Relaxed structures from a DFT study of these cases:
- Co on Ru's site in RuAl (Pm-3m)
- Co on Al's site in RuAl (Pm-3m)

They can include metastable forms and reference structures, such as a clean host or a free molecule. Learned potentials proposed many of the starting structures, and made any amorphous part.

A periodic cell (Al108CoRu107, net moment 0.3 μB), relaxed in r2SCAN:
216
Lattice="8.9509 8.9509 8.9509 -8.9509 8.9509 -8.9509 -8.9509 -8.9509 8.9509" pbc="T T T"
Al -7.474 7.474 -7.474
Ru -8.951 5.973 -5.973
Ru -5.971 5.971 -5.971
Ru -5.973 8.951 -5.973
Al -10.441 4.477 -4.477
Al -7.46 4.477 -4.477
Al -4.475 4.475 -4.475
Al -7.462 7.462 -4.478
Al -4.477 7.46 -4.477
Al -4.477 10.441 -4.477
Ru -11.936 2.983 -2.983
Ru -8.951 2.984 -2.984
Ru -5.966 2.983 -2.983
Ru -2.98 2.98 -2.98
Ru -8.951 5.968 -2.984
Ru -5.967 5.967 -2.985
Ru -2.983 5.966 -2.983
Ru -5.968 8.951 -2.984
Ru -2.984 8.951 -2.984
Ru -2.983 11.936 -2.983
Al -13.429 1.489 -1.489
Al -10.443 1.492 -1.492
Al -7.459 1.492 -1.492
Al -4.473 1.489 -1.489
Al -1.477 1.477 -1.477
Al -10.443 4.475 -1.492
Al -7.458 4.475 -1.492
Al -4.474 4.474 -1.491
Al -1.489 4.473 -1.489
Al -7.459 7.459 -1.492
Al -4.475 7.458 -1.492
Al -1.492 7.459 -1.492
Al -4.475 10.443 -1.492
Al -1.492 10.443 -1.492
Al -1.489 13.429 -1.489
Ru -14.94 0 0
Ru -11.934 0 0
Ru -8.951 0 0
Ru -5.968 0 0
Ru -2.962 0 0
Co 0 0 0
Ru -11.935 2.983 0
Ru -8.951 2.985 0
Ru -5.967 2.983 0
Ru -2.978 2.978 0
Ru 0 2.962 0
Ru -8.951 5.966 0
Ru -5.967 5.967 0
Ru -2.983 5.967 0
Ru 0 5.968 0
Ru -5.966 8.951 0
Ru -2.985 8.951 0
Ru 0 8.951 0
Ru -2.983 11.935 0
Ru 0 11.934 0
Ru 0 14.94 0
Al -13.429 -1.489 1.489
Al -10.443 -1.492 1.492
Al -7.459 -1.492 1.492
Al -4.473 -1.489 1.489
Al -1.477 -1.477 1.477
Al -13.429 1.489 1.489
Al -10.443 1.492 1.492
Al -7.459 1.492 1.492
Al -4.473 1.489 1.489
Al -1.477 1.477 1.477
Al 1.477 1.477 1.477
Al -10.443 4.475 1.492
Al -7.458 4.475 1.492
Al -4.474 4.474 1.491
Al -1.489 4.473 1.489
Al 1.489 4.473 1.489
Al -7.459 7.459 1.492
Al -4.475 7.458 1.492
Al -1.492 7.459 1.492
Al 1.492 7.459 1.492
Al -4.475 10.443 1.492
Al -1.492 10.443 1.492
Al 1.492 10.443 1.492
Al -1.489 13.429 1.489
Al 1.489 13.429 1.489
Ru -11.936 -2.983 2.983
Ru -8.951 -2.984 2.984
Ru -5.966 -2.983 2.983
Ru -2.98 -2.98 2.98
Ru -11.935 0 2.983
Ru -8.951 0 2.985
Ru -5.967 0 2.983
Ru -2.978 0 2.978
Ru 0 0 2.962
Ru -11.936 2.983 2.983
Ru -8.951 2.984 2.984
Ru -5.966 2.983 2.983
Ru -2.98 2.98 2.98
Ru 0 2.978 2.978
Ru 2.98 2.98 2.98
Ru -8.951 5.968 2.984
Ru -5.967 5.967 2.985
Ru -2.983 5.966 2.983
Ru 0 5.967 2.983
Ru 2.983 5.966 2.983
Ru -5.968 8.951 2.984
Ru -2.984 8.951 2.984
Ru 0 8.951 2.985
Ru 2.984 8.951 2.984
Ru -2.983 11.936 2.983
Ru 0 11.935 2.983
Ru 2.983 11.936 2.983
Al -10.441 -4.477 4.477
Al -7.46 -4.477 4.477
Al -4.475 -4.475 4.475
Al -10.443 -1.492 4.475
Al -7.458 -1.492 4.475
Al -4.474 -1.491 4.474
Al -1.489 -1.489 4.473
Al -10.443 1.492 4.475
Al -7.458 1.492 4.475
Al -4.474 1.491 4.474
Al -1.489 1.489 4.473
Al 1.489 1.489 4.473
Al -10.441 4.477 4.477
Al -7.46 4.477 4.477
Al -4.475 4.475 4.475
Al -1.491 4.474 4.474
Al 1.491 4.474 4.474
Al 4.475 4.475 4.475
Al -7.462 7.462 4.478
Al -4.477 7.46 4.477
Al -1.492 7.458 4.475
Al 1.492 7.458 4.475
Al 4.477 7.46 4.477
Al -4.477 10.441 4.477
Al -1.492 10.443 4.475
Al 1.492 10.443 4.475
Al 4.477 10.441 4.477
Ru -8.951 -5.973 5.973
Ru -5.971 -5.971 5.971
Ru -8.951 -2.984 5.968
Ru -5.967 -2.985 5.967
Ru -2.983 -2.983 5.966
Ru -8.951 0 5.966
Ru -5.967 0 5.967
Ru -2.983 0 5.967
Ru 0 0 5.968
Ru -8.951 2.984 5.968
Ru -5.967 2.985 5.967
Ru -2.983 2.983 5.966
Ru 0 2.983 5.967
Ru 2.983 2.983 5.966
Ru -8.951 5.973 5.973
Ru -5.971 5.971 5.971
Ru -2.985 5.967 5.967
Ru 0 5.967 5.967
Ru 2.985 5.967 5.967
Ru 5.971 5.971 5.971
Ru -5.973 8.951 5.973
Ru -2.984 8.951 5.968
Ru 0 8.951 5.966
Ru 2.984 8.951 5.968
Ru 5.973 8.951 5.973
Al -7.474 -7.474 7.474
Al -7.462 -4.478 7.462
Al -4.477 -4.477 7.46
Al -7.459 -1.492 7.459
Al -4.475 -1.492 7.458
Al -1.492 -1.492 7.459
Al -7.459 1.492 7.459
Al -4.475 1.492 7.458
Al -1.492 1.492 7.459
Al 1.492 1.492 7.459
Al -7.462 4.478 7.462
Al -4.477 4.477 7.46
Al -1.492 4.475 7.458
Al 1.492 4.475 7.458
Al 4.477 4.477 7.46
Al -7.474 7.474 7.474
Al -4.478 7.462 7.462
Al -1.492 7.459 7.459
Al 1.492 7.459 7.459
Al 4.478 7.462 7.462
Al 7.474 7.474 7.474
Ru -5.973 -5.973 8.951
Ru -5.968 -2.984 8.951
Ru -2.984 -2.984 8.951
Ru -5.966 0 8.951
Ru -2.985 0 8.951
Ru 0 0 8.951
Ru -5.968 2.984 8.951
Ru -2.984 2.984 8.951
Ru 0 2.985 8.951
Ru 2.984 2.984 8.951
Ru -5.973 5.973 8.951
Ru -2.984 5.968 8.951
Ru 0 5.966 8.951
Ru 2.984 5.968 8.951
Ru 5.973 5.973 8.951
Al -4.477 -4.477 10.441
Al -4.475 -1.492 10.443
Al -1.492 -1.492 10.443
Al -4.475 1.492 10.443
Al -1.492 1.492 10.443
Al 1.492 1.492 10.443
Al -4.477 4.477 10.441
Al -1.492 4.475 10.443
Al 1.492 4.475 10.443
Al 4.477 4.477 10.441
Ru -2.983 -2.983 11.936
Ru -2.983 0 11.935
Ru 0 0 11.934
Ru -2.983 2.983 11.936
Ru 0 2.983 11.935
Ru 2.983 2.983 11.936
Al -1.489 -1.489 13.429
Al -1.489 1.489 13.429
Al 1.489 1.489 13.429
Ru 0 0 14.94

A periodic cell (Al107CoRu108, net moment 3.6 μB), relaxed in r2SCAN:
216
Lattice="8.9509 8.9509 8.9509 -8.9509 8.9509 -8.9509 -8.9509 -8.9509 8.9509" pbc="T T T"
Ru -8.954 5.973 -5.964
Ru -5.964 5.973 -5.964
Ru -5.984 8.968 -5.984
Al -10.443 4.475 -4.475
Al -7.459 4.477 -4.477
Al -4.475 4.475 -4.475
Al -7.459 7.46 -4.477
Al -4.473 7.457 -4.473
Al -4.477 10.443 -4.477
Ru -11.934 2.983 -2.984
Ru -8.95 2.983 -2.984
Ru -5.968 2.983 -2.984
Ru -2.984 2.983 -2.984
Ru -8.95 5.967 -2.983
Ru -5.968 5.967 -2.983
Ru -2.984 5.967 -2.984
Ru -5.964 8.948 -2.99
Ru -2.983 8.952 -2.983
Ru -2.983 11.934 -2.983
Al -13.428 1.492 -1.491
Al -10.444 1.492 -1.49
Al -7.459 1.492 -1.491
Al -4.474 1.492 -1.49
Al -1.491 1.492 -1.491
Al -10.442 4.476 -1.492
Al -7.459 4.474 -1.491
Al -4.476 4.476 -1.492
Al -1.494 4.478 -1.494
Al -7.459 7.461 -1.494
Al -4.475 7.459 -1.491
Al -1.492 7.46 -1.492
Al -4.477 10.443 -1.494
Al -1.491 10.443 -1.491
Al -1.492 13.426 -1.492
Ru -14.935 0.017 0.017
Ru -8.954 0 0
Ru -5.964 0 0
Ru 0.017 0.017 0.017
Ru -11.941 2.987 -0.003
Ru -8.954 2.983 0
Ru -5.964 2.983 0
Ru -2.977 2.987 -0.003
Ru 0.017 2.967 0.017
Ru -8.95 5.967 0.001
Ru -5.968 5.967 0.001
Ru -2.984 5.968 0.001
Ru -0.003 5.961 -0.003
Ru 0 8.948 0
Ru -5.968 8.951 -0.003
Ru -2.984 8.952 0.001
Ru -2.984 11.934 0.001
Ru 0 11.937 0
Ru -0.003 14.924 -0.003
Al -13.428 -1.491 1.492
Al -10.444 -1.49 1.492
Al -7.459 -1.491 1.492
Al -4.474 -1.49 1.492
Al -1.491 -1.491 1.492
Al -13.413 1.492 1.492
Al -10.447 1.492 1.492
Al -7.459 1.492 1.492
Al -4.471 1.492 1.492
Al -1.506 1.492 1.492
Co 1.492 1.492 1.492
Al -10.444 4.474 1.492
Al -7.459 4.474 1.492
Al -4.474 4.474 1.492
Al -1.491 4.474 1.492
Al 1.492 4.489 1.492
Al -7.459 7.46 1.492
Al -4.477 7.46 1.492
Al -1.49 7.457 1.492
Al 1.492 7.455 1.492
Al -4.477 10.443 1.492
Al -1.491 10.443 1.492
Al 1.492 10.443 1.492
Al -1.49 13.428 1.492
Al 1.492 13.431 1.492
Al 1.492 16.396 1.492
Ru -11.934 -2.984 2.983
Ru -8.95 -2.984 2.983
Ru -5.968 -2.984 2.983
Ru -2.984 -2.984 2.983
Ru -11.941 -0.003 2.987
Ru -8.954 0 2.983
Ru -5.964 0 2.983
Ru -2.977 -0.003 2.987
Ru 0.017 0.017 2.967
Ru -11.941 2.987 2.987
Ru -8.954 2.983 2.983
Ru -5.964 2.983 2.983
Ru -2.977 2.987 2.987
Ru 0.017 2.967 2.967
Ru 2.967 2.967 2.967
Ru -8.95 5.967 2.983
Ru -5.968 5.967 2.983
Ru -2.984 5.968 2.983
Ru -0.003 5.961 2.987
Ru 2.987 5.961 2.987
Ru 0 8.948 2.983
Ru 2.983 8.948 2.983
Ru -5.968 8.951 2.986
Ru -2.984 8.952 2.983
Ru -2.984 11.934 2.983
Ru 0 11.937 2.983
Ru 2.983 11.937 2.983
Al -10.443 -4.475 4.475
Al -7.459 -4.477 4.477
Al -4.475 -4.475 4.475
Al -10.442 -1.492 4.476
Al -7.459 -1.491 4.474
Al -4.476 -1.492 4.476
Al -1.494 -1.494 4.478
Al -10.444 1.492 4.474
Al -7.459 1.492 4.474
Al -4.474 1.492 4.474
Al -1.491 1.492 4.474
Al 1.492 1.492 4.489
Al -10.442 4.476 4.476
Al -7.459 4.474 4.474
Al -4.476 4.476 4.476
Al -1.494 4.478 4.478
Al 1.492 4.474 4.474
Al 4.478 4.478 4.478
Al -7.459 7.461 4.477
Al -4.475 7.459 4.475
Al -1.492 7.46 4.476
Al 1.492 7.457 4.474
Al 4.476 7.46 4.476
Al -4.477 10.443 4.477
Al -1.491 10.443 4.474
Al 1.492 10.443 4.474
Al 4.474 10.443 4.474
Ru -8.954 -5.964 5.973
Ru -5.964 -5.964 5.973
Ru -8.95 -2.983 5.967
Ru -5.968 -2.983 5.967
Ru -2.984 -2.984 5.967
Ru -8.95 0.001 5.967
Ru -5.968 0.001 5.967
Ru -2.984 0.001 5.968
Ru -0.003 -0.003 5.961
Ru -8.95 2.983 5.967
Ru -5.968 2.983 5.967
Ru -2.984 2.983 5.968
Ru -0.003 2.987 5.961
Ru 2.987 2.987 5.961
Ru -8.95 5.967 5.967
Ru -5.968 5.967 5.967
Ru -2.984 5.967 5.967
Ru 0.001 5.968 5.968
Ru 2.983 5.968 5.968
Ru 5.967 5.967 5.967
Ru -5.964 8.948 5.973
Ru -2.983 8.952 5.967
Ru 0.001 8.952 5.967
Ru 2.983 8.952 5.967
Ru 5.967 8.952 5.967
Al -7.459 -4.477 7.46
Al -4.473 -4.473 7.457
Al -7.459 -1.494 7.461
Al -4.475 -1.491 7.459
Al -1.492 -1.492 7.46
Al -7.459 1.492 7.46
Al -4.477 1.492 7.46
Al -1.49 1.492 7.457
Al 1.492 1.492 7.455
Al -7.459 4.477 7.461
Al -4.475 4.475 7.459
Al -1.492 4.476 7.46
Al 1.492 4.474 7.457
Al 4.476 4.476 7.46
Al -7.459 7.46 7.46
Al -4.473 7.457 7.457
Al -1.491 7.459 7.459
Al 1.492 7.46 7.46
Al 4.475 7.459 7.459
Al 7.457 7.457 7.457
Ru -5.964 -2.99 8.948
Ru 0 0 8.948
Ru 0 2.983 8.948
Ru 2.983 2.983 8.948
Ru -5.964 5.973 8.948
Ru -2.99 8.948 8.948
Ru 5.973 8.948 8.948
Ru -5.984 -5.984 8.968
Ru -2.983 -2.983 8.952
Ru -5.968 -0.003 8.951
Ru -2.984 0.001 8.952
Ru -5.968 2.986 8.951
Ru -2.984 2.983 8.952
Ru -2.983 5.967 8.952
Ru 0.001 5.967 8.952
Ru 2.983 5.967 8.952
Ru 5.967 5.967 8.952
Al -4.477 -4.477 10.443
Al -4.477 -1.494 10.443
Al -1.491 -1.491 10.443
Al -4.477 1.492 10.443
Al -1.491 1.492 10.443
Al 1.492 1.492 10.443
Al -4.477 4.477 10.443
Al -1.491 4.474 10.443
Al 1.492 4.474 10.443
Al 4.474 4.474 10.443
Ru -2.983 -2.983 11.934
Ru -2.984 0.001 11.934
Ru 0 0 11.937
Ru -2.984 2.983 11.934
Ru 0 2.983 11.937
Ru 2.983 2.983 11.937
Al -1.492 -1.492 13.426
Al -1.49 1.492 13.428
Al 1.492 1.492 13.431
Ru -0.003 -0.003 14.924
Al 1.492 1.492 16.396
